Relaxed structures from a DFT study of Au on Al's site at the intrinsic stacking fault on (111) in Al (Fm-3m)

They can include metastable forms, forms that only their symmetry keeps from distorting, and reference structures, such as a clean host or a free molecule. Many lattices were held, and may come from another functional. Learned potentials proposed many of the starting structures, and made any amorphous part.

A periodic cell with the fault and a point defect at one site (131 Al and 1 Au atoms), relaxed in r2SCAN:
132
Lattice="8.4618 -4.8854 0 0 9.7708 0 0 0 25.3872" pbc="T T T"
Al 5.641 -3.256 2.28
Al 8.459 -3.256 2.28
Al 4.233 -0.815 2.281
Al 7.051 -0.815 2.28
Al 2.823 1.63 2.28
Al 5.641 1.629 2.28
Al 1.41 4.073 2.281
Al 4.232 4.071 2.28
Al 7.05 4.07 2.281
Al 0.001 6.513 2.28
Al 2.82 6.513 2.28
Al 1.41 8.954 2.28
Al 2.823 -1.63 4.584
Al 5.638 -1.627 4.583
Al 1.41 0.814 4.591
Al 4.234 0.813 4.584
Al 7.051 0.814 4.582
Al -0.001 3.26 4.584
Al 2.821 3.26 4.584
Al 5.644 3.259 4.583
Al 8.46 3.255 4.584
Al 1.41 5.696 4.583
Al 4.231 5.7 4.582
Al 7.049 5.699 4.584
Al 7.044 -2.438 6.883
Al 2.822 -0.001 6.902
Al 5.641 0.003 6.895
Al 8.459 -0.002 6.895
Al 1.41 2.444 6.902
Al 4.238 2.447 6.883
Al 7.054 2.441 6.895
Al 2.823 4.884 6.895
Al 5.641 4.889 6.895
Al 8.46 4.885 6.902
Al 1.41 7.32 6.883
Al 4.228 7.327 6.895
Al 5.649 -3.26 9.202
Al 8.451 -3.251 9.179
Al 4.245 -0.822 9.191
Al 7.058 -0.82 9.202
Al 2.831 1.635 9.179
Al 5.633 1.625 9.202
Al 1.41 4.087 9.191
Al 4.224 4.066 9.202
Al 7.038 4.063 9.191
Al 0.001 6.523 9.202
Al 2.819 6.523 9.202
Al 1.41 8.944 9.179
Au 1.41 0.814 11.416
Al 2.829 -1.628 11.509
Al 5.643 -1.63 11.51
Al 4.234 0.807 11.509
Al 7.051 0.814 11.512
Al 0.005 3.264 11.509
Al 2.816 3.264 11.509
Al 5.639 3.256 11.51
Al 8.453 3.258 11.509
Al 1.41 5.702 11.51
Al 4.231 5.7 11.512
Al 7.048 5.692 11.509
Al 5.646 -3.26 13.828
Al 1.41 -0.811 13.832
Al 4.234 -0.816 13.838
Al 7.056 -0.817 13.828
Al 0.003 1.627 13.832
Al 2.818 1.627 13.832
Al 5.636 1.626 13.828
Al 1.41 4.075 13.838
Al 4.226 4.068 13.828
Al 7.048 4.069 13.838
Al 0 6.52 13.828
Al 2.82 6.52 13.828
Al 5.644 -1.63 16.143
Al 1.41 0.814 16.127
Al 7.051 0.814 16.143
Al 5.639 3.256 16.143
Al 1.41 5.702 16.143
Al 4.231 5.7 16.143
Al 8.46 -1.626 16.153
Al 4.233 0.814 16.153
Al 2.822 3.259 16.153
Al 8.461 3.255 16.153
Al 7.049 5.7 16.153
Al 2.822 8.14 16.153
Al 4.232 -2.443 18.445
Al 7.049 -2.441 18.449
Al 2.821 -0.001 18.449
Al 5.642 -0.001 18.445
Al 1.41 2.444 18.449
Al 4.234 2.444 18.449
Al 7.051 2.442 18.445
Al 0 4.886 18.445
Al 2.82 4.886 18.445
Al 5.64 4.885 18.445
Al 8.461 4.885 18.449
Al 1.41 7.325 18.449
Al 5.64 -3.257 20.755
Al 8.458 -3.255 20.756
Al 4.232 -0.815 20.752
Al 7.051 -0.814 20.755
Al 2.824 1.63 20.756
Al 5.642 1.629 20.755
Al 1.41 4.072 20.752
Al 4.232 4.072 20.755
Al 7.051 4.071 20.752
Al 0 6.513 20.755
Al 2.821 6.513 20.755
Al 1.41 8.953 20.756
Al 2.822 -1.63 23.056
Al 5.64 -1.628 23.057
Al 1.41 0.814 23.059
Al 4.233 0.814 23.056
Al 7.051 0.814 23.058
Al -0.001 3.259 23.056
Al 2.821 3.259 23.056
Al 5.643 3.258 23.057
Al 8.46 3.255 23.056
Al 1.41 5.698 23.057
Al 4.231 5.7 23.058
Al 7.049 5.699 23.056
Al 4.231 -2.442 25.364
Al 7.052 -2.443 25.36
Al 2.823 -0.002 25.36
Al 5.64 0 25.364
Al 1.41 2.446 25.36
Al 4.23 2.442 25.36
Al 7.052 2.444 25.364
Al 0.001 4.885 25.364
Al 2.82 4.885 25.364
Al 5.642 4.885 25.364
Al 8.459 4.884 25.36
Al 1.41 7.329 25.36

A periodic cell with the fault and a point defect at one site (131 Al and 1 Au atoms), relaxed in r2SCAN:
132
Lattice="8.4618 -4.8854 0 0 9.7708 0 0 0 25.3872" pbc="T T T"
Al 5.641 -3.257 2.276
Al 8.459 -3.258 2.279
Al 4.233 -0.816 2.279
Al 7.049 -0.813 2.277
Al 2.821 1.628 2.287
Al 5.644 1.628 2.279
Al 1.41 4.074 2.279
Al 4.232 4.074 2.279
Al 7.054 4.073 2.277
Al 0 6.514 2.276
Al 2.821 6.511 2.277
Al 1.408 8.955 2.279
Al 7.052 -4.069 4.587
Al 5.639 -1.629 4.587
Al 8.457 -1.626 4.574
Al 1.409 0.814 4.594
Al 4.232 0.814 4.594
Al 7.051 0.816 4.587
Al 2.821 3.258 4.594
Al 5.646 3.26 4.574
Al 1.409 5.699 4.587
Al 4.232 5.699 4.587
Al 0.002 8.141 4.587
Al 2.821 8.137 4.574
Al 4.23 -2.433 6.899
Al 7.06 -2.447 6.899
Al 2.821 -0.01 6.875
Al 5.654 -0.007 6.894
Al 1.401 2.448 6.875
Al 4.24 2.448 6.875
Al 7.043 2.439 6.899
Al 0.008 4.88 6.899
Al 2.821 4.9 6.894
Al 5.633 4.88 6.899
Al 8.449 4.878 6.894
Al 1.411 7.338 6.899
Au 2.821 1.628 9.117
Al 5.641 -3.257 9.196
Al 1.408 -0.813 9.196
Al 4.233 -0.813 9.196
Al 7.055 -0.817 9.195
Al 0 1.626 9.196
Al 5.641 1.626 9.196
Al 1.412 4.072 9.196
Al 4.229 4.072 9.196
Al 7.048 4.069 9.195
Al 0 6.514 9.196
Al 2.821 6.518 9.195
Al 7.057 -4.068 11.503
Al 5.636 -1.625 11.503
Al 8.457 -1.626 11.513
Al 1.412 0.815 11.513
Al 4.229 0.815 11.513
Al 7.046 0.817 11.503
Al 2.821 3.254 11.513
Al 5.646 3.26 11.513
Al 1.41 5.694 11.503
Al 4.231 5.694 11.503
Al 0.005 8.145 11.503
Al 2.821 8.137 11.513
Al 5.641 -3.257 13.83
Al 8.459 -3.256 13.841
Al 4.231 -0.817 13.841
Al 7.051 -0.814 13.83
Al 2.821 1.628 13.817
Al 5.644 1.63 13.841
Al 1.408 4.073 13.841
Al 4.233 4.073 13.841
Al 7.052 4.072 13.83
Al 0 6.514 13.83
Al 2.821 6.513 13.83
Al 1.41 8.953 13.841
Al 7.051 -4.071 16.146
Al 5.642 -1.629 16.146
Al 7.052 0.814 16.146
Al 1.41 5.7 16.146
Al 4.231 5.7 16.146
Al 0 8.142 16.146
Al 8.459 -1.627 16.15
Al 1.409 0.813 16.15
Al 4.232 0.813 16.15
Al 2.821 3.258 16.15
Al 5.644 3.259 16.15
Al 2.821 8.139 16.15
Al 4.231 -2.444 18.445
Al 7.051 -2.442 18.445
Al 2.821 -0.004 18.448
Al 5.642 -0.001 18.444
Al 1.407 2.445 18.448
Al 4.235 2.445 18.448
Al 7.052 2.443 18.445
Al -0.001 4.886 18.445
Al 2.821 4.886 18.444
Al 5.642 4.886 18.445
Al 8.461 4.885 18.444
Al 1.41 7.327 18.445
Al 5.641 -3.257 20.755
Al 8.46 -3.257 20.752
Al 4.232 -0.816 20.752
Al 7.05 -0.814 20.753
Al 2.821 1.628 20.755
Al 5.643 1.628 20.752
Al 1.41 4.073 20.752
Al 4.232 4.073 20.752
Al 7.053 4.072 20.753
Al 0 6.514 20.755
Al 2.821 6.513 20.753
Al 1.409 8.955 20.752
Al 7.052 -4.072 23.058
Al 2.821 -1.628 23.054
Al 5.641 -1.627 23.058
Al 1.407 0.813 23.054
Al 4.234 0.813 23.054
Al 7.051 0.814 23.058
Al 0.001 3.257 23.054
Al 2.821 3.26 23.054
Al 5.641 3.257 23.054
Al 1.411 5.699 23.058
Al 4.23 5.699 23.058
Al 0 8.143 23.058
Al 4.23 -2.443 25.362
Al 7.052 -2.442 25.362
Al 2.821 -0.003 25.361
Al 5.643 -0.001 25.363
Al 1.408 2.444 25.361
Al 4.233 2.444 25.361
Al 7.051 2.444 25.362
Al -0.001 4.885 25.362
Al 2.821 4.887 25.363
Al 5.642 4.885 25.362
Al 8.46 4.884 25.363
Al 1.411 7.328 25.362

A periodic cell with the fault and a point defect at one site (131 Al and 1 Au atoms), relaxed in r2SCAN:
132
Lattice="8.4618 -4.8854 0 0 9.7708 0 0 0 25.3872" pbc="T T T"
Al 5.637 -3.254 2.273
Al 1.411 -0.815 2.294
Al 4.231 -0.812 2.282
Al 7.05 -0.815 2.282
Al 0 1.63 2.294
Al 2.825 1.631 2.273
Al 5.643 1.628 2.282
Al 1.412 4.07 2.282
Al 4.231 4.073 2.282
Al 7.05 4.071 2.294
Al 0 6.509 2.273
Al 2.819 6.513 2.282
Al 7.046 -4.068 4.579
Al 2.835 -1.637 4.586
Al 5.65 -1.634 4.592
Al 1.416 0.817 4.579
Al 4.221 0.809 4.592
Al 7.052 0.825 4.592
Al 5.627 3.249 4.586
Al 0 3.274 4.586
Al 2.811 3.251 4.592
Al 1.41 5.711 4.592
Al 4.241 5.695 4.592
Al 0 8.136 4.579
Al 4.231 -2.443 6.896
Al 7.051 -2.442 6.895
Au 0 0 6.866
Al 2.821 0 6.895
Al 5.641 0 6.895
Al 1.41 2.443 6.895
Al 4.23 2.442 6.896
Al 7.051 2.442 6.895
Al 0 4.886 6.896
Al 2.821 4.885 6.895
Al 5.641 4.885 6.895
Al 1.411 7.328 6.895
Al 5.632 -3.251 9.195
Al 1.413 -0.816 9.196
Al 4.222 -0.811 9.189
Al 7.053 -0.824 9.189
Al 0 1.632 9.196
Al 2.83 1.634 9.195
Al 5.648 1.634 9.189
Al 1.409 4.062 9.189
Al 4.24 4.075 9.189
Al 7.049 4.069 9.196
Al 0 6.503 9.195
Al 2.813 6.52 9.189
Al 7.051 -4.071 11.497
Al 2.824 -1.631 11.512
Al 5.645 -1.627 11.505
Al 1.411 0.815 11.497
Al 4.23 0.81 11.505
Al 7.049 0.817 11.505
Al 0 3.261 11.512
Al 2.817 3.258 11.505
Al 5.637 3.255 11.512
Al 1.413 5.703 11.505
Al 4.232 5.696 11.505
Al 0 8.141 11.497
Al 5.639 -3.256 13.832
Al 1.413 -0.816 13.834
Al 4.231 -0.813 13.832
Al 7.051 -0.814 13.832
Al 0 1.632 13.834
Al 2.822 1.63 13.832
Al 5.642 1.628 13.832
Al 1.411 4.071 13.832
Al 4.23 4.072 13.832
Al 7.049 4.07 13.834
Al 0 6.512 13.832
Al 2.82 6.513 13.832
Al 7.048 -4.069 16.146
Al 2.822 -1.629 16.143
Al 5.64 -1.628 16.144
Al 1.414 0.816 16.146
Al 4.232 0.815 16.144
Al 7.052 0.813 16.144
Al 0 3.258 16.143
Al 2.822 3.257 16.144
Al 5.64 3.256 16.143
Al 1.41 5.699 16.144
Al 4.23 5.7 16.144
Al 0 8.138 16.146
Al 4.23 -2.442 18.444
Al 7.051 -2.44 18.442
Al 0 0 18.445
Al 2.823 0 18.442
Al 5.641 0 18.445
Al 1.411 2.445 18.442
Al 4.232 2.443 18.444
Al 7.05 2.441 18.442
Al 0 4.885 18.444
Al 2.821 4.885 18.445
Al 5.639 4.885 18.442
Al 1.412 7.326 18.442
Al 5.642 -3.258 20.75
Al 1.413 -0.816 20.749
Al 0 1.632 20.749
Al 2.82 1.628 20.75
Al 7.049 4.07 20.749
Al 0 6.515 20.75
Al 4.23 -0.815 20.754
Al 7.052 -0.815 20.754
Al 5.641 1.63 20.754
Al 1.41 4.07 20.754
Al 4.232 4.071 20.754
Al 2.82 6.515 20.754
Al 7.049 -4.07 23.057
Al 2.823 -1.63 23.058
Al 5.641 -1.629 23.057
Al 1.413 0.816 23.057
Al 4.23 0.815 23.057
Al 7.052 0.815 23.057
Al 0 3.259 23.058
Al 2.821 3.256 23.057
Al 5.639 3.256 23.058
Al 1.409 5.7 23.057
Al 4.232 5.7 23.057
Al 0 8.139 23.057
Al 4.228 -2.441 25.36
Al 7.051 -2.44 25.364
Al 0 0 25.372
Al 2.823 -0.001 25.364
Al 5.641 0 25.359
Al 1.411 2.445 25.364
Al 4.234 2.444 25.36
Al 7.05 2.441 25.364
Al 0 4.882 25.36
Al 2.821 4.885 25.359
Al 5.639 4.884 25.364
Al 1.412 7.327 25.364

A periodic cell with the fault and a point defect at one site (131 Al and 1 Au atoms), relaxed in r2SCAN:
132
Lattice="8.4618 -4.8854 0 0 9.7708 0 0 0 25.3872" pbc="T T T"
Al 5.641 -3.257 2.281
Al 8.458 -3.257 2.28
Al 4.233 -0.818 2.28
Al 7.051 -0.814 2.281
Au 2.821 1.628 2.282
Al 5.645 1.628 2.28
Al 1.408 4.074 2.28
Al 4.233 4.074 2.28
Al 7.051 4.071 2.281
Al 0 6.514 2.281
Al 2.821 6.514 2.281
Al 1.408 8.953 2.28
Al 7.058 -4.069 4.58
Al 5.636 -1.623 4.58
Al 8.453 -1.623 4.586
Al 1.406 0.812 4.59
Al 4.235 0.812 4.59
Al 7.045 0.816 4.58
Al 2.821 3.262 4.59
Al 5.65 3.262 4.586
Al 1.412 5.693 4.58
Al 4.229 5.693 4.58
Al 0.005 8.147 4.58
Al 2.821 8.132 4.586
Al 4.232 -2.442 6.893
Al 7.052 -2.444 6.893
Al 2.821 0 6.885
Al 5.644 -0.001 6.9
Al 1.41 2.443 6.885
Al 4.231 2.443 6.885
Al 7.051 2.442 6.893
Al 0.001 4.886 6.893
Al 2.821 4.888 6.9
Al 5.64 4.886 6.893
Al 8.459 4.884 6.9
Al 1.41 7.329 6.893
Al 5.641 -3.257 9.196
Al 8.459 -3.256 9.194
Al 4.231 -0.817 9.194
Al 7.053 -0.815 9.195
Al 2.821 1.628 9.189
Al 5.644 1.629 9.194
Al 1.408 4.073 9.194
Al 4.233 4.073 9.194
Al 7.05 4.07 9.195
Al 0 6.514 9.196
Al 2.821 6.515 9.195
Al 1.41 8.954 9.194
Al 7.052 -4.072 11.506
Al 5.642 -1.628 11.506
Al 8.461 -1.628 11.506
Al 1.406 0.812 11.505
Al 4.235 0.812 11.505
Al 7.051 0.813 11.506
Al 2.821 3.262 11.505
Al 5.642 3.257 11.506
Al 1.411 5.7 11.506
Al 4.23 5.7 11.506
Al -0.001 8.143 11.506
Al 2.821 8.141 11.506
Al 5.641 -3.257 13.833
Al 8.461 -3.257 13.831
Al 4.231 -0.815 13.831
Al 7.052 -0.814 13.832
Al 2.821 1.628 13.833
Al 5.642 1.629 13.831
Al 1.41 4.072 13.831
Al 4.232 4.072 13.831
Al 7.051 4.071 13.832
Al 0 6.514 13.833
Al 2.821 6.514 13.832
Al 1.41 8.956 13.831
Al 7.052 -4.072 16.146
Al 2.821 -1.628 16.143
Al 5.642 -1.628 16.146
Al 1.408 0.813 16.143
Al 4.233 0.813 16.143
Al 7.051 0.813 16.146
Al 0.001 3.256 16.143
Al 2.821 3.259 16.143
Al 5.64 3.256 16.143
Al 1.411 5.7 16.146
Al 4.23 5.7 16.146
Al 0 8.143 16.146
Al 4.23 -2.443 18.445
Al 7.052 -2.442 18.445
Al 2.821 -0.003 18.445
Al 5.644 -0.002 18.446
Al 1.407 2.444 18.445
Al 4.234 2.444 18.445
Al 7.051 2.443 18.445
Al 0 4.885 18.445
Al 2.821 4.889 18.446
Al 5.642 4.885 18.445
Al 8.459 4.884 18.446
Al 1.411 7.328 18.445
Al 5.641 -3.257 20.75
Al 8.46 -3.258 20.754
Al 4.233 -0.815 20.754
Al 7.05 -0.814 20.751
Al 2.821 1.628 20.758
Al 5.643 1.627 20.754
Al 1.411 4.074 20.754
Al 4.231 4.074 20.754
Al 7.053 4.072 20.751
Al 0 6.514 20.75
Al 2.821 6.513 20.751
Al 1.408 8.956 20.754
Al 7.052 -4.07 23.058
Al 5.64 -1.629 23.058
Al 8.46 -1.628 23.052
Al 1.411 0.815 23.067
Al 4.23 0.815 23.067
Al 7.051 0.815 23.058
Al 2.821 3.256 23.067
Al 5.643 3.258 23.052
Al 1.41 5.699 23.058
Al 4.232 5.699 23.058
Al 0.001 8.142 23.058
Al 2.821 8.14 23.052
Al 4.229 -2.436 25.366
Al 7.058 -2.445 25.366
Al 2.821 -0.004 25.357
Al 5.65 -0.005 25.36
Al 1.407 2.445 25.357
Al 4.234 2.445 25.357
Al 7.045 2.441 25.366
Al 0.005 4.88 25.366
Al 2.821 4.896 25.36
Al 5.636 4.88 25.366
Al 8.453 4.88 25.36
Al 1.412 7.335 25.366

A periodic cell with the fault and a point defect at one site (131 Al and 1 Au atoms), relaxed in r2SCAN:
132
Lattice="8.4618 -4.8854 0 0 9.7708 0 0 0 25.3872" pbc="T T T"
Al 5.633 -3.252 2.283
Al 1.413 -0.816 2.287
Al 4.224 -0.812 2.277
Al 7.053 -0.821 2.277
Al 0 1.632 2.287
Al 2.829 1.633 2.283
Al 5.646 1.634 2.277
Al 1.408 4.064 2.277
Al 4.238 4.073 2.277
Al 7.049 4.07 2.287
Al 0 6.504 2.283
Al 2.815 6.519 2.277
Al 7.052 -4.071 4.576
Al 2.822 -1.629 4.59
Al 5.642 -1.628 4.584
Al 1.41 0.814 4.576
Al 4.231 0.814 4.584
Al 7.051 0.815 4.584
Al 0 3.259 4.59
Al 2.82 3.257 4.584
Al 5.64 3.256 4.59
Al 1.411 5.7 4.584
Al 4.231 5.699 4.584
Al 0 8.143 4.576
Al 4.232 -2.443 6.896
Al 7.049 -2.441 6.894
Al 0 0 6.89
Al 2.823 0.001 6.894
Al 5.641 0 6.896
Al 1.412 2.444 6.894
Al 4.23 2.442 6.896
Al 7.051 2.44 6.894
Al 0 4.887 6.896
Al 2.821 4.885 6.896
Al 5.639 4.886 6.894
Al 1.411 7.325 6.894
Al 5.639 -3.256 9.192
Al 1.414 -0.816 9.193
Al 4.231 -0.815 9.193
Al 7.052 -0.814 9.193
Al 0 1.633 9.193
Al 2.823 1.63 9.192
Al 5.64 1.629 9.193
Al 1.41 4.072 9.193
Al 4.231 4.07 9.193
Al 7.048 4.069 9.193
Al 0 6.511 9.192
Al 2.821 6.514 9.193
Al 7.05 -4.07 11.507
Al 2.821 -1.628 11.507
Al 5.641 -1.629 11.505
Al 1.412 0.815 11.507
Al 4.231 0.815 11.505
Al 7.052 0.814 11.505
Al 0 3.257 11.507
Al 2.821 3.256 11.505
Al 5.641 3.257 11.507
Al 1.409 5.7 11.505
Al 4.231 5.7 11.505
Al 0 8.14 11.507
Al 5.641 -3.257 13.831
Al 1.412 -0.815 13.831
Al 4.231 -0.815 13.833
Al 7.052 -0.814 13.833
Al 0 1.631 13.831
Al 2.821 1.628 13.831
Al 5.641 1.629 13.833
Al 1.409 4.071 13.833
Al 4.231 4.07 13.833
Al 7.05 4.07 13.831
Al 0 6.514 13.831
Al 2.821 6.515 13.833
Al 7.048 -4.069 16.145
Al 2.823 -1.63 16.146
Al 5.64 -1.629 16.145
Al 1.414 0.816 16.145
Al 4.231 0.815 16.145
Al 7.052 0.814 16.145
Al 0 3.26 16.146
Al 2.821 3.257 16.145
Al 5.639 3.256 16.146
Al 1.41 5.699 16.145
Al 4.231 5.701 16.145
Al 0 8.138 16.145
Al 4.23 -2.442 18.442
Al 7.051 -2.44 18.444
Al 0 0 18.448
Al 2.823 -0.001 18.444
Al 5.641 0 18.441
Al 1.411 2.445 18.444
Al 4.232 2.443 18.442
Al 7.049 2.441 18.444
Al 0 4.884 18.442
Al 2.821 4.885 18.441
Al 5.639 4.884 18.444
Al 1.412 7.326 18.444
Al 5.64 -3.256 20.748
Al 2.822 1.629 20.748
Al 0 6.512 20.748
Al 1.41 -0.814 20.762
Al 4.231 -0.814 20.754
Al 7.051 -0.815 20.754
Al 0 1.628 20.762
Al 5.642 1.628 20.754
Al 1.411 4.071 20.754
Al 4.231 4.072 20.754
Al 7.052 4.071 20.762
Al 2.82 6.514 20.754
Al 7.049 -4.07 23.051
Al 2.829 -1.633 23.055
Al 5.646 -1.634 23.061
Al 1.413 0.816 23.051
Al 4.224 0.812 23.061
Al 7.053 0.821 23.061
Al 0 3.267 23.055
Al 2.815 3.252 23.061
Al 5.633 3.252 23.055
Al 1.408 5.707 23.061
Al 4.238 5.698 23.061
Al 0 8.139 23.051
Al 4.231 -2.443 25.363
Al 7.05 -2.44 25.363
Au 0 0 25.363
Al 2.824 0 25.363
Al 5.641 0 25.363
Al 1.412 2.445 25.363
Al 4.231 2.443 25.363
Al 7.05 2.44 25.363
Al 0 4.885 25.363
Al 2.821 4.885 25.363
Al 5.638 4.885 25.363
Al 1.412 7.325 25.363
